Relaxed surfaces of Si8Hf4S3SeTa4As3Ge (P4mm)

Miller indices refer to the conventional cell with roughly a = 5.0 Å, c = 16.1 Å. A slab's termination, or an adsorbate's site, needn't be the most stable one. Unless it was free, the lattice is the bulk crystal's, which may come from another functional.

A (001) slab (3 As, 1 Ge, 4 Hf, 3 S, 1 Se, 8 Si and 4 Ta atoms), relaxed in r2SCAN with the first 8 atoms held:
24
Lattice="4.9671 0 0 0 4.9671 0 0 0 29.1026" pbc="T T F"
Ta 0 0 12.661
Ta 2.484 2.484 12.683
As 2.484 0 13.772
As 0 2.484 13.772
Ge 0 0 15.453
As 2.484 2.484 15.472
Ta 2.484 0 16.532
Ta 0 2.484 16.532
Se 0 0 7.317
S 2.484 2.484 7.544
Hf 2.484 0 8.538
Hf 0 2.484 8.538
Si 1.243 1.243 10.665
Si 3.724 1.243 10.665
Si 1.243 3.724 10.665
Si 3.724 3.724 10.665
Si 1.241 1.241 18.533
Si 3.726 1.241 18.533
Si 1.241 3.726 18.533
Si 3.726 3.726 18.533
Hf 0 0 20.669
Hf 2.484 2.484 20.675
S 2.484 0 21.682
S 0 2.484 21.682

A (101) slab (9 As, 3 Ge, 12 Hf, 9 S, 3 Se, 24 Si and 12 Ta atoms), relaxed in r2SCAN with the first 24 atoms held:
72
Lattice="4.9671 0 0 0 16.8317 0 0 0 28.0205" pbc="T T F"
Ta 0 8.293 12.247
Hf 2.484 16.706 12.246
S 0 0.737 12.512
As 2.484 9.354 12.574
Si 1.243 6.025 12.847
Si 3.724 6.025 12.847
Si 1.242 14.267 12.791
Si 3.725 14.267 12.791
S 2.484 2.717 13.124
Ge 0 10.961 13.071
Hf 0 3.616 13.402
Ta 2.484 11.991 13.389
Ta 2.484 7.581 14.626
Hf 0 15.941 14.609
S 2.484 0.005 14.885
As 0 8.621 14.947
Si 1.243 5.293 15.218
Si 3.724 5.293 15.218
Si 1.242 13.533 15.166
Si 3.725 13.533 15.166
As 2.484 10.246 15.449
Se 0 1.896 15.47
Hf 2.484 2.883 15.775
Ta 0 11.258 15.762
S 0 2.089 7.612
As 2.484 10.522 7.597
Hf 2.484 1.361 7.826
Ta 0 9.763 7.835
Si 1.258 7.53 7.995
Si 3.709 7.53 7.995
Si 1.239 15.726 7.96
Si 3.728 15.726 7.96
Ge 0 12.929 8.153
S 2.484 4.178 8.262
Hf 0 5.042 8.624
Ta 2.484 13.415 8.725
Hf 0 0.58 9.907
Ta 2.484 9.049 9.944
S 2.484 1.501 10.238
As 0 10.091 10.281
Si 1.242 6.759 10.402
Si 3.725 6.759 10.402
Si 1.242 15.017 10.384
Si 3.726 15.017 10.384
Se 0 3.376 10.701
As 2.484 11.718 10.695
Hf 2.484 4.326 10.985
Ta 0 12.731 11.013
Ta 0 6.833 16.985
Hf 2.484 15.282 17.014
As 2.484 7.885 17.333
S 0 16.13 17.286
Si 1.241 4.531 17.637
Si 3.726 4.531 17.637
Si 1.239 12.82 17.583
Si 3.728 12.82 17.583
S 2.484 1.223 17.777
Ge 0 9.507 17.784
Hf 0 2.106 18.144
Ta 2.484 10.552 18.092
Ta 2.484 6.122 19.268
Hf 0 14.581 19.322
As 0 7.034 19.715
S 2.484 15.407 19.687
Si 1.263 12.099 19.986
Si 3.704 12.099 19.986
Si 1.232 3.834 20.054
Si 3.735 3.834 20.054
Hf 2.484 1.39 20.2
Ta 0 9.82 20.255
Se 0 0.52 20.584
As 2.484 9.39 20.607

A (112) slab (12 As, 4 Ge, 16 Hf, 12 S, 4 Se, 32 Si and 16 Ta atoms), relaxed in r2SCAN with the first 40 atoms held:
96
Lattice="7.0246 0 0 0 17.5493 0 0 0 27.0944" pbc="T T F"
Si 1.757 14.738 11.098
Si 5.267 14.738 11.098
Si 1.754 6.131 11.171
Si 5.27 6.131 11.171
Hf 1.756 3.468 11.925
Hf 5.268 3.468 11.925
Ta 1.756 12.204 11.908
Ta 5.268 12.204 11.908
Ta 0 7.973 11.976
Ta 3.512 7.954 11.967
Hf 0 16.695 11.953
Hf 3.512 16.726 11.966
Si 0 14.034 12.708
Si 3.512 14.035 12.706
Si 0 5.429 12.779
Si 3.512 5.427 12.782
Se 0 1.818 13.12
As 0 10.53 13.093
Ge 3.512 10.513 13.085
S 3.512 1.903 13.157
S 1.756 16.851 13.937
S 5.268 16.851 13.937
As 1.756 8.269 14.021
As 5.268 8.269 14.021
Si 1.755 13.332 14.317
Si 5.269 13.332 14.317
Si 1.758 4.725 14.39
Si 5.267 4.725 14.39
Hf 1.756 2.063 15.143
Hf 5.268 2.063 15.143
Ta 1.756 10.798 15.126
Ta 5.268 10.798 15.126
Ta 0 6.548 15.186
Ta 3.512 6.568 15.195
Hf 0 15.32 15.185
Hf 3.512 15.289 15.172
Si 0 12.629 15.925
Si 3.512 12.628 15.927
Si 0 4.021 16.001
Si 3.512 4.023 15.997
S 1.74 2.23 7.511
S 5.285 2.23 7.511
As 1.718 11.091 7.729
As 5.306 11.091 7.729
Si 1.765 16.075 7.785
Si 5.259 16.075 7.785
Si 1.74 7.414 7.897
Si 5.284 7.414 7.897
Hf 0 0.742 8.702
Hf 3.512 0.715 8.663
Hf 1.689 4.758 8.766
Hf 5.335 4.758 8.766
Ta 0 9.327 8.812
Ta 3.512 9.344 8.824
Ta 1.834 13.637 8.782
Ta 5.191 13.637 8.782
Si 0 15.478 9.393
Si 3.512 15.537 9.42
Si 0 6.795 9.491
Si 3.512 6.774 9.463
As 3.512 11.911 9.846
Ge 0 11.968 9.755
Se 3.512 3.225 9.933
S 0 3.276 10.004
S 1.76 0.701 10.687
S 5.265 0.701 10.687
As 1.758 9.647 10.797
As 5.266 9.647 10.797
Ge 0 9.152 16.33
As 3.512 9.151 16.333
Se 3.512 0.422 16.382
S 0 0.489 16.429
S 1.744 15.488 17.111
S 5.281 15.488 17.111
As 1.751 6.841 17.311
As 5.274 6.841 17.311
Si 1.756 11.98 17.619
Si 5.269 11.98 17.619
Si 1.743 3.236 17.696
Si 5.282 3.236 17.696
Ta 0 5.124 18.331
Ta 3.512 5.079 18.313
Ta 1.752 9.458 18.295
Ta 5.273 9.458 18.295
Hf 0 14.016 18.29
Hf 3.512 14.061 18.303
Hf 1.743 0.46 18.44
Hf 5.281 0.46 18.44
Si 0 11.367 19.207
Si 3.512 11.356 19.203
Si 0 2.656 19.32
Si 3.512 2.651 19.295
Ge 3.512 7.558 19.326
As 0 7.719 19.437
S 3.512 16.488 19.584
Se 0 16.424 19.793

A (203) slab (15 As, 5 Ge, 20 Hf, 15 S, 5 Se, 40 Si and 20 Ta atoms), relaxed in r2SCAN with the first 48 atoms held:
120
Lattice="4.9671 0 0 0 35.4483 0 0 0 27.8946" pbc="T T F"
Ta 0 7.179 12.007
Ta 2.484 24.923 12.016
S 2.484 1.536 12.13
Se 0 19.177 12.091
Si 1.243 4.852 12.299
Si 3.724 4.852 12.299
Si 1.243 22.577 12.296
Si 3.724 22.577 12.296
Hf 0 2.39 12.525
As 2.484 8.187 12.474
Hf 2.484 20.114 12.525
As 0 25.911 12.474
Hf 2.484 15.517 13.133
Hf 0 33.211 13.118
Ge 0 9.713 13.181
As 2.484 27.454 13.189
Si 1.242 13.026 13.347
Si 3.725 13.026 13.347
Si 1.242 30.75 13.348
Si 3.725 30.75 13.348
S 0 16.337 13.512
S 2.484 34.061 13.512
Ta 2.484 10.692 13.634
Ta 0 28.416 13.634
Se 0 0.408 14.344
Ta 2.484 6.155 14.27
Ta 0 23.859 14.26
S 2.484 18.216 14.383
Si 1.243 3.809 14.55
Si 3.724 3.809 14.55
Si 1.243 21.532 14.552
Si 3.724 21.532 14.552
As 0 7.143 14.727
As 2.484 24.867 14.727
Hf 2.484 1.346 14.779
Hf 0 19.07 14.779
As 2.484 8.686 15.442
Hf 0 14.442 15.372
Ge 0 26.393 15.434
Hf 2.484 32.197 15.386
Si 1.242 11.982 15.601
Si 3.725 11.982 15.601
Si 1.242 29.707 15.6
Si 3.725 29.707 15.6
S 2.484 15.292 15.766
S 0 33.017 15.766
Ta 0 9.647 15.888
Ta 2.484 27.372 15.888
S 2.484 3.731 7.665
Si 1.255 7.068 7.718
Si 3.712 7.068 7.718
As 2.484 10.06 7.706
Ta 0 9.305 7.857
Hf 0 4.575 8.074
Ge 0 12.353 8.57
Si 1.238 15.138 8.76
Si 3.729 15.138 8.76
S 0 18.35 8.847
Hf 2.484 17.599 8.962
Ta 2.484 12.745 9.203
Se 0 2.46 9.754
Ta 2.484 8.285 9.842
S 2.484 20.299 9.79
As 2.484 26.662 9.869
Si 1.242 5.962 10.005
Si 3.725 5.962 10.005
Si 1.254 23.62 9.958
Si 3.713 23.62 9.958
Ta 0 25.86 10.014
Hf 2.484 3.484 10.228
As 0 9.245 10.324
Hf 0 21.095 10.265
Ge 0 28.956 10.826
As 2.484 10.808 10.936
Hf 0 16.541 10.913
Si 1.234 31.698 11.008
Si 3.733 31.698 11.008
S 0 34.799 11.01
Si 1.242 14.104 11.064
Si 3.725 14.104 11.064
Hf 2.484 34.097 11.095
Ta 0 11.756 11.379
S 2.484 17.403 11.372
Ta 2.484 29.353 11.463
Ta 2.484 22.912 16.412
Ta 0 5.084 16.51
S 2.484 34.862 16.522
Si 1.241 2.713 16.843
Si 3.726 2.713 16.843
Hf 2.484 18.206 16.807
Si 1.223 20.579 16.883
Si 3.744 20.579 16.883
Hf 0 0.241 17.015
As 2.484 6.067 16.989
Se 0 17.327 16.971
As 0 23.729 16.992
Ge 0 7.617 17.639
Hf 2.484 13.385 17.638
Hf 0 31.232 17.584
Si 1.238 10.894 17.872
Si 3.73 10.894 17.872
Ta 0 26.4 17.932
Si 1.265 28.689 17.912
Si 3.702 28.689 17.912
S 0 14.217 18.031
Ta 2.484 8.594 18.088
S 2.484 31.994 18.062
As 2.484 25.969 18.289
Ta 2.484 4.065 18.674
Hf 2.484 34.697 18.948
Si 1.23 1.688 19.136
Si 3.737 1.688 19.136
Se 0 33.781 19.215
As 0 4.893 19.252
Hf 0 12.35 19.761
Ta 0 7.561 20.132
Si 1.264 9.857 20.164
Si 3.703 9.857 20.164
S 2.484 13.205 20.185
As 2.484 7.144 20.459

A (102) slab (9 As, 3 Ge, 12 Hf, 9 S, 3 Se, 24 Si and 12 Ta atoms), relaxed in r2SCAN with the first 34 atoms held:
72
Lattice="4.9671 0 0 0 18.903 0 0 0 28.7019" pbc="T T F"
S 2.484 0.461 11.726
Hf 0 1.262 12.221
Ta 0 10.677 12.198
Si 1.242 13.029 12.192
Si 3.725 13.029 12.192
Si 1.243 3.733 12.289
Si 3.724 3.733 12.289
Ta 0 6.079 12.277
Hf 0 15.5 12.258
S 2.484 16.297 12.75
As 2.484 7.024 12.861
Ge 0 8.455 13.744
Se 0 17.981 13.79
Ta 2.484 9.372 14.311
Si 1.242 11.725 14.304
Si 3.725 11.725 14.304
Hf 2.484 18.86 14.334
Si 1.243 2.429 14.4
Si 3.724 2.429 14.4
Ta 2.484 4.792 14.401
Hf 2.484 14.223 14.388
S 0 14.991 14.863
As 0 5.719 14.974
As 2.484 7.166 15.867
S 2.484 16.754 15.952
Ta 0 8.067 16.424
Si 1.242 10.419 16.418
Si 3.725 10.419 16.418
Hf 0 17.555 16.447
Si 1.243 1.123 16.515
Si 3.724 1.123 16.515
Ta 0 3.468 16.503
Hf 0 12.889 16.484
S 2.484 13.686 16.976
S 2.484 3.16 7.555
Si 1.254 6.463 8.001
Si 3.713 6.463 8.001
Hf 0 3.95 8.061
Ta 0 8.665 8.398
As 2.484 9.438 8.35
Se 0 1.656 9.48
Ge 0 11.578 9.492
Si 1.236 14.261 9.977
Si 3.731 14.261 9.977
Hf 2.484 2.615 10.071
Si 1.242 5.101 10.143
Si 3.725 5.101 10.143
Ta 2.484 11.877 10.17
Ta 2.484 7.422 10.256
Hf 2.484 16.63 10.357
S 0 17.334 10.357
As 0 8.32 10.841
As 2.484 9.776 11.662
As 2.484 4.419 17.059
Ge 0 5.858 17.939
Se 0 15.573 18.429
Hf 2.484 16.461 18.353
Ta 2.484 2.291 18.526
Ta 2.484 6.746 18.488
Si 1.239 9.065 18.555
Si 3.728 9.065 18.555
Hf 2.484 11.573 18.61
Si 1.231 18.813 18.721
Si 3.736 18.813 18.721
S 0 12.352 19.09
As 0 3.009 19.158
As 2.484 4.757 20.406
Ta 0 5.515 20.408
Hf 0 10.294 20.591
Si 1.257 7.768 20.702
Si 3.711 7.768 20.702
S 2.484 11.094 21.114

A (201) slab (15 As, 5 Ge, 20 Hf, 15 S, 5 Se, 40 Si and 20 Ta atoms), relaxed in r2SCAN with the first 44 atoms held:
120
Lattice="4.9671 0 0 0 32.5454 0 0 0 27.2737" pbc="T T F"
Hf 2.484 1.007 11.514
Hf 0 17.247 11.508
S 0 1.9 11.651
S 2.484 18.173 11.651
S 2.484 3.947 11.968
Se 0 20.129 11.954
Hf 0 4.878 12.111
Hf 2.484 21.15 12.111
Si 1.242 14.946 12.41
Si 3.725 14.946 12.41
Si 1.242 31.219 12.409
Si 3.725 31.219 12.409
Ta 2.484 8.978 12.744
Ta 0 25.229 12.741
As 0 10.055 12.911
As 2.484 26.327 12.911
As 2.484 11.735 13.17
Ge 0 27.989 13.167
Ta 0 12.782 13.332
Ta 2.484 29.055 13.332
Si 1.243 6.802 13.664
Si 3.724 6.802 13.664
Si 1.243 23.074 13.666
Si 3.724 23.074 13.666
Hf 0 0.595 13.963
Hf 2.484 16.901 13.968
S 2.484 1.521 14.106
S 0 17.794 14.106
Se 0 3.477 14.408
S 2.484 19.841 14.422
Hf 2.484 4.499 14.566
Hf 0 20.771 14.566
Si 1.242 14.567 14.863
Si 3.725 14.567 14.863
Si 1.242 30.84 14.865
Si 3.725 30.84 14.865
Ta 0 8.578 15.196
Ta 2.484 24.872 15.199
As 2.484 9.676 15.365
As 0 25.948 15.365
Ge 0 11.337 15.622
As 2.484 27.629 15.625
Ta 2.484 12.403 15.786
Ta 0 28.676 15.786
Si 1.255 31.897 7.54
Si 3.712 31.897 7.54
As 0 10.212 7.688
As 2.484 26.825 7.855
Ge 0 29.391 7.887
Ta 2.484 9.817 8.136
As 2.484 12.744 8.154
Ta 0 26.036 8.18
Ta 2.484 29.741 8.551
Si 1.225 7.587 8.674
Si 3.742 7.587 8.674
Ta 0 13.361 8.677
Si 1.252 23.843 8.651
Si 3.716 23.843 8.651
S 0 18.516 9.017
Hf 0 1.35 9.143
S 2.484 2.265 9.163
Se 0 4.28 9.263
Hf 2.484 17.802 9.302
S 2.484 20.588 9.399
Hf 0 21.472 9.642
Hf 2.484 5.183 9.715
Si 1.248 15.346 9.809
Si 3.719 15.346 9.809
Si 1.246 31.592 9.965
Si 3.721 31.592 9.965
Ta 0 9.345 10.357
Ta 2.484 25.635 10.359
As 2.484 10.465 10.529
As 0 26.71 10.552
As 2.484 28.367 10.727
Ge 0 12.06 10.774
Ta 2.484 13.169 10.91
Ta 0 29.428 10.869
Si 1.241 23.441 11.142
Si 3.726 23.441 11.142
Si 1.247 7.175 11.163
Si 3.72 7.175 11.163
Si 1.241 6.414 16.172
Si 3.726 6.414 16.172
Si 1.241 22.678 16.165
Si 3.726 22.678 16.165
Hf 2.484 0.31 16.441
Hf 0 16.503 16.394
S 2.484 17.466 16.51
S 0 1.203 16.592
S 2.484 3.156 16.793
Se 0 19.329 16.804
Hf 0 4.083 17.031
Hf 2.484 20.377 17.002
Si 1.242 30.504 17.304
Si 3.725 30.504 17.304
Si 1.256 14.194 17.448
Si 3.711 14.194 17.448
Ta 2.484 8.266 17.56
Ta 0 24.478 17.553
As 0 9.21 17.858
As 2.484 25.441 17.895
Ta 0 11.972 18.046
Ta 2.484 28.334 18.12
As 2.484 11.106 18.261
Hf 2.484 16.369 18.648
Ge 0 27.788 18.609
Si 1.236 6.082 18.656
Si 3.731 6.082 18.656
Si 1.253 22.323 18.671
Si 3.714 22.323 18.671
Hf 0 32.447 18.806
S 2.484 0.801 19.055
S 0 16.98 19.133
Hf 2.484 3.679 19.165
Hf 0 19.957 19.245
S 2.484 19.159 19.483
Se 0 2.871 19.67
Si 1.252 30.078 19.716
Si 3.715 30.078 19.716

A (201) slab (15 As, 5 Ge, 20 Hf, 15 S, 5 Se, 40 Si and 20 Ta atoms), relaxed in r2SCAN with the first 48 atoms held:
120
Lattice="4.9671 0 0 0 32.5454 0 0 0 28.5269" pbc="T T F"
S 2.484 3.947 11.968
Se 0 20.129 11.954
Hf 0 4.878 12.111
Hf 2.484 21.15 12.111
Si 1.242 14.946 12.41
Si 3.725 14.946 12.41
Si 1.242 31.219 12.409
Si 3.725 31.219 12.409
Ta 2.484 8.978 12.744
Ta 0 25.229 12.741
As 0 10.055 12.911
As 2.484 26.327 12.911
As 2.484 11.735 13.17
Ge 0 27.989 13.167
Ta 0 12.782 13.332
Ta 2.484 29.055 13.332
Si 1.243 6.802 13.664
Si 3.724 6.802 13.664
Si 1.243 23.074 13.666
Si 3.724 23.074 13.666
Hf 0 0.595 13.963
Hf 2.484 16.901 13.968
S 2.484 1.521 14.106
S 0 17.794 14.106
Se 0 3.477 14.408
S 2.484 19.841 14.422
Hf 2.484 4.499 14.566
Hf 0 20.771 14.566
Si 1.242 14.567 14.863
Si 3.725 14.567 14.863
Si 1.242 30.84 14.865
Si 3.725 30.84 14.865
Ta 0 8.578 15.196
Ta 2.484 24.872 15.199
As 2.484 9.676 15.365
As 0 25.948 15.365
Ge 0 11.337 15.622
As 2.484 27.629 15.625
Ta 2.484 12.403 15.786
Ta 0 28.676 15.786
Si 1.243 6.422 16.121
Si 3.724 6.422 16.121
Si 1.243 22.695 16.118
Si 3.724 22.695 16.118
Hf 2.484 0.249 16.423
Hf 0 16.489 16.417
S 0 1.142 16.56
S 2.484 17.415 16.56
Si 1.254 31.918 7.543
Si 3.713 31.918 7.543
As 2.484 26.816 7.849
Ge 0 29.393 7.919
Ta 0 26.034 8.18
Si 1.251 23.842 8.644
Si 3.716 23.842 8.644
Ta 2.484 29.773 8.556
Hf 0 1.368 9.119
S 2.484 2.307 9.136
S 0 18.427 9.076
Se 0 4.428 9.151
Hf 2.484 17.729 9.388
S 2.484 20.569 9.417
Hf 0 21.471 9.646
Hf 2.484 5.055 9.846
Si 1.24 15.306 9.903
Si 3.728 15.306 9.903
Si 1.244 31.625 9.969
Si 3.723 31.625 9.969
As 2.484 10.216 10.26
Ta 2.484 25.637 10.355
Ta 0 9.388 10.545
Ge 0 12.596 10.452
As 0 26.727 10.548
As 2.484 28.374 10.721
Ta 0 29.446 10.865
Ta 2.484 13.132 10.969
Si 1.253 7.201 11.078
Si 3.714 7.201 11.078
Si 1.241 23.443 11.141
Si 3.726 23.443 11.141
Hf 2.484 1.058 11.498
S 0 1.967 11.625
Hf 0 17.25 11.563
S 2.484 18.217 11.748
S 2.484 3.139 16.784
Se 0 19.347 16.899
Hf 0 4.094 17.012
Hf 2.484 20.35 17.047
Si 1.238 30.475 17.364
Si 3.729 30.475 17.364
Ta 2.484 8.253 17.549
Si 1.257 14.173 17.454
Si 3.71 14.173 17.454
Ta 0 24.483 17.624
As 2.484 25.588 17.817
As 0 9.186 17.865
Ta 0 11.956 18.046
Ge 0 27.227 18.053
Ta 2.484 28.319 18.206
As 2.484 11.101 18.255
Si 1.233 6.072 18.614
Si 3.734 6.072 18.614
Si 1.244 22.296 18.586
Si 3.723 22.296 18.586
Hf 2.484 16.344 18.694
Hf 0 32.479 18.814
S 2.484 0.805 19.049
Hf 2.484 3.675 19.151
S 0 16.928 19.17
S 2.484 19.043 19.443
Hf 0 20.007 19.49
Se 0 2.857 19.652
Si 1.261 30.132 19.848
Si 3.706 30.132 19.848
Ta 2.484 24.134 19.973
As 0 25.07 20.286
Ta 0 27.921 20.442
As 2.484 27.488 20.841
Si 1.252 22.011 21.018
Si 3.716 22.011 21.018

A (213) slab (15 As, 5 Ge, 20 Hf, 15 S, 5 Se, 40 Si and 20 Ta atoms), relaxed in r2SCAN with the first 48 atoms held:
120
Lattice="11.1068 0 0 -2.2214 17.4081 0 0 0 26.0185" pbc="T T F"
Si 3.887 11.299 11.013
Si 9.439 11.298 11.011
Hf 8.885 0.578 11.246
Ge 4.443 6.243 11.302
Ta 7.775 9.228 11.268
S 3.332 14.781 11.371
S 1.111 17.12 11.604
Ta 9.996 5.247 11.715
As 2.221 8.222 11.685
Hf 8.885 13.912 11.732
Si 2.776 3.189 11.967
Si 8.33 3.189 11.968
Si 1.668 11.724 12.038
Si 7.22 11.723 12.036
Hf 1.111 0.972 12.285
As 7.775 6.651 12.336
Ta 0 9.674 12.286
Se 6.664 15.292 12.362
S 6.664 0.137 12.63
Ta 2.221 5.672 12.741
As 5.553 8.647 12.711
Hf 1.111 14.337 12.758
Si 0.556 3.614 12.992
Si 6.11 3.614 12.993
Si -0.556 12.15 13.065
Si 4.996 12.149 13.063
Hf 4.443 1.428 13.298
Ta 3.332 10.079 13.32
Ge 0 7.094 13.355
S -1.111 15.632 13.423
S 9.996 0.562 13.656
As 8.885 9.072 13.737
Ta 5.553 6.097 13.767
Hf 4.443 14.762 13.784
Si 3.887 4.04 14.02
Si 9.44 4.039 14.019
Si 2.777 12.573 14.088
Si 8.332 12.574 14.09
Hf 7.775 1.822 14.337
Ta 6.664 10.524 14.338
As 3.332 7.501 14.388
Se 2.221 16.142 14.414
S 2.221 0.988 14.683
Ta 8.885 6.523 14.794
As 1.111 9.498 14.763
Hf 7.775 15.187 14.81
Si 1.667 4.465 15.046
Si 7.22 4.464 15.044
S -1.195 15.329 7.505
As -0.581 6.297 7.561
Si 0.496 1.562 7.791
Si -0.623 10.124 7.921
Ta 8.973 8.075 8.49
S 2.248 15.795 8.525
Hf 7.959 16.563 8.484
As 3.253 6.937 8.735
Hf -1.266 12.753 8.709
Si 3.923 2.005 8.81
Ta 0.049 3.975 8.75
Si 9.46 1.902 8.88
Si 8.264 10.518 8.887
Si 2.794 10.566 8.951
Ge 8.852 5.053 9.186
Hf 0.078 17.006 9.162
Ta 1.079 8.411 9.305
S 7.667 13.924 9.305
As 6.618 7.519 9.432
S 5.58 16.338 9.41
Si 1.716 2.256 9.842
Si 7.241 2.362 9.782
Ta 3.259 4.405 9.757
Hf 2.239 13.16 9.754
Si 0.576 10.921 9.899
Si 6.067 10.882 9.903
Hf 5.555 0.066 10.2
As 1.112 5.818 10.28
Ta 4.416 8.836 10.265
Se -0.014 14.427 10.325
Ta 6.713 4.878 10.708
As 10.019 7.806 10.727
Hf 5.57 13.504 10.721
S 8.956 16.679 10.668
Si 10.57 2.742 10.935
Si 5.015 2.785 10.856
Si 6.095 13.019 15.128
Si 0.531 13.004 15.196
Hf -0.053 2.218 15.301
Ge 6.655 7.933 15.343
Ta -1.149 10.88 15.352
S 5.488 16.497 15.399
S 5.595 1.39 15.692
Ta 1.132 6.897 15.774
As 4.417 9.91 15.8
Hf -0.003 15.674 15.872
Si 4.985 4.822 16.149
Si -0.527 4.872 16.164
Si 3.862 13.51 16.231
Hf 3.386 2.549 16.288
Ta 2.284 11.407 16.277
Si -1.695 13.402 16.266
As 10.045 8.265 16.632
S 8.95 1.828 16.731
Ta 4.477 7.316 16.753
As 7.752 10.433 16.819
Se 8.905 16.945 16.765
Hf 3.26 16.207 16.905
Si 2.763 5.177 17.114
Si 8.366 5.289 17.15
Si 1.641 13.785 17.236
Si 7.205 13.855 17.173
Hf 6.782 2.999 17.305
Ge 2.323 8.951 17.293
Ta 5.52 11.756 17.306
S 3.331 0.013 17.519
Hf 6.43 16.586 17.618
Ta 7.616 7.768 17.657
Si 6.175 5.585 18.126
Si 5.099 14.189 18.297
As 5.57 9.22 18.404
Se 6.673 0.5 18.754

A (100) slab (9 As, 3 Ge, 12 Hf, 9 S, 3 Se, 24 Si and 12 Ta atoms), relaxed in r2SCAN with the first 28 atoms held:
72
Lattice="4.9671 0 0 0 16.0821 0 0 0 29.9008" pbc="T T F"
Si 1.242 0 12.466
Si 3.725 0 12.466
Si 1.243 8.224 12.467
Si 3.724 8.224 12.467
Hf 2.484 2.17 13.708
S 0 3.073 13.708
S 2.484 5.145 13.708
Hf 0 6.086 13.708
Ta 2.484 10.235 13.708
As 0 11.324 13.708
As 2.484 13.025 13.708
Ta 0 14.084 13.708
Si 1.242 0 14.949
Si 3.725 0 14.949
Si 1.243 8.224 14.948
Si 3.724 8.224 14.948
Hf 0 2.136 16.191
S 2.484 3.073 16.191
Se 0 5.053 16.191
Hf 2.484 6.086 16.191
Ta 0 10.213 16.191
As 2.484 11.324 16.191
Ge 0 13.006 16.191
Ta 2.484 14.084 16.191
Si 1.242 0 17.434
Si 3.725 0 17.434
Si 1.243 8.224 17.434
Si 3.724 8.224 17.434
Si 1.253 8.333 7.528
Si 3.714 8.333 7.528
S 0 3.025 8.6
S 2.484 5.144 8.634
As 2.484 13.235 8.602
Hf 0 6.105 8.732
As 0 11.241 8.739
Ta 2.484 10.293 8.89
Hf 2.484 2.395 9.009
Ta 0 14.029 8.952
Si 1.257 0.044 9.856
Si 3.71 0.044 9.856
Si 1.242 8.229 9.965
Si 3.725 8.229 9.965
Hf 0 2.164 11.244
Se 0 5.053 11.192
Hf 2.484 6.063 11.194
Ge 0 13.022 11.238
Ta 2.484 14.107 11.23
S 2.484 3.13 11.303
Ta 0 10.225 11.255
As 2.484 11.351 11.265
S 2.484 5.112 18.615
Ta 2.484 10.22 18.628
As 0 11.348 18.615
Hf 2.484 2.212 18.691
S 0 3.133 18.705
Hf 0 6.064 18.704
As 2.484 13.006 18.663
Ta 0 14.092 18.695
Si 1.243 0.03 19.905
Si 3.724 0.03 19.905
Si 1.252 8.223 20.044
Si 3.715 8.223 20.044
Hf 2.484 5.893 20.9
Ta 0 10.318 20.852
Ta 2.484 14.068 21.018
Hf 0 2.162 21.09
S 2.484 3.097 21.211
As 2.484 11.106 21.268
Se 0 5.192 21.525
Ge 0 13.611 21.617
Si 1.255 16.037 22.349
Si 3.713 16.037 22.349

A (100) slab (9 As, 3 Ge, 12 Hf, 9 S, 3 Se, 24 Si and 12 Ta atoms), relaxed in r2SCAN with the first 24 atoms held:
72
Lattice="4.9671 0 0 0 16.0821 0 0 0 28.661" pbc="T T F"
Hf 2.484 2.17 12.467
S 0 3.073 12.467
S 2.484 5.145 12.467
Hf 0 6.086 12.467
Ta 2.484 10.235 12.467
As 0 11.324 12.467
As 2.484 13.025 12.467
Ta 0 14.084 12.467
Si 1.242 0 13.708
Si 3.725 0 13.708
Si 1.243 8.224 13.708
Si 3.724 8.224 13.708
Hf 0 2.136 14.951
S 2.484 3.073 14.951
Se 0 5.053 14.951
Hf 2.484 6.086 14.951
Ta 0 10.213 14.951
As 2.484 11.324 14.951
Ge 0 13.006 14.951
Ta 2.484 14.084 14.951
Si 1.242 0 16.193
Si 3.725 0 16.193
Si 1.243 8.224 16.194
Si 3.724 8.224 16.194
S 0 3.04 7.346
S 2.484 5.192 7.319
As 2.484 13.184 7.324
As 0 11.146 7.367
Hf 0 5.92 7.662
Ta 0 13.924 7.749
Hf 2.484 2.35 7.753
Ta 2.484 10.373 7.777
Si 1.252 0.018 8.567
Si 3.715 0.018 8.567
Si 1.233 8.212 8.557
Si 3.734 8.212 8.557
Hf 0 2.14 9.985
S 2.484 3.128 10.032
Se 0 5.017 10.013
Hf 2.484 6.079 9.966
Ta 0 10.202 9.991
As 2.484 11.355 10.045
Ta 2.484 14.097 9.973
Ge 0 12.989 10.056
Si 1.241 0.003 11.17
Si 3.726 0.003 11.17
Si 1.245 8.216 11.169
Si 3.722 8.216 11.169
S 0 3.134 17.438
S 2.484 5.13 17.442
Ta 2.484 10.244 17.4
As 0 11.342 17.403
Hf 2.484 2.246 17.458
Hf 0 6.025 17.49
As 2.484 13.012 17.453
Ta 0 14.102 17.453
Si 1.243 0.05 18.661
Si 3.724 0.05 18.661
Si 1.239 8.216 18.687
Si 3.728 8.216 18.687
Hf 0 2.196 19.837
Ta 0 10.248 19.773
Ta 2.484 14.106 19.784
Hf 2.484 6.072 19.854
S 2.484 3.095 19.966
As 2.484 11.223 19.974
Se 0 5.076 20.187
Ge 0 13.643 20.362
Si 1.232 8.302 21.119
Si 3.735 8.302 21.119
Si 1.256 16.063 21.109
Si 3.711 16.063 21.109
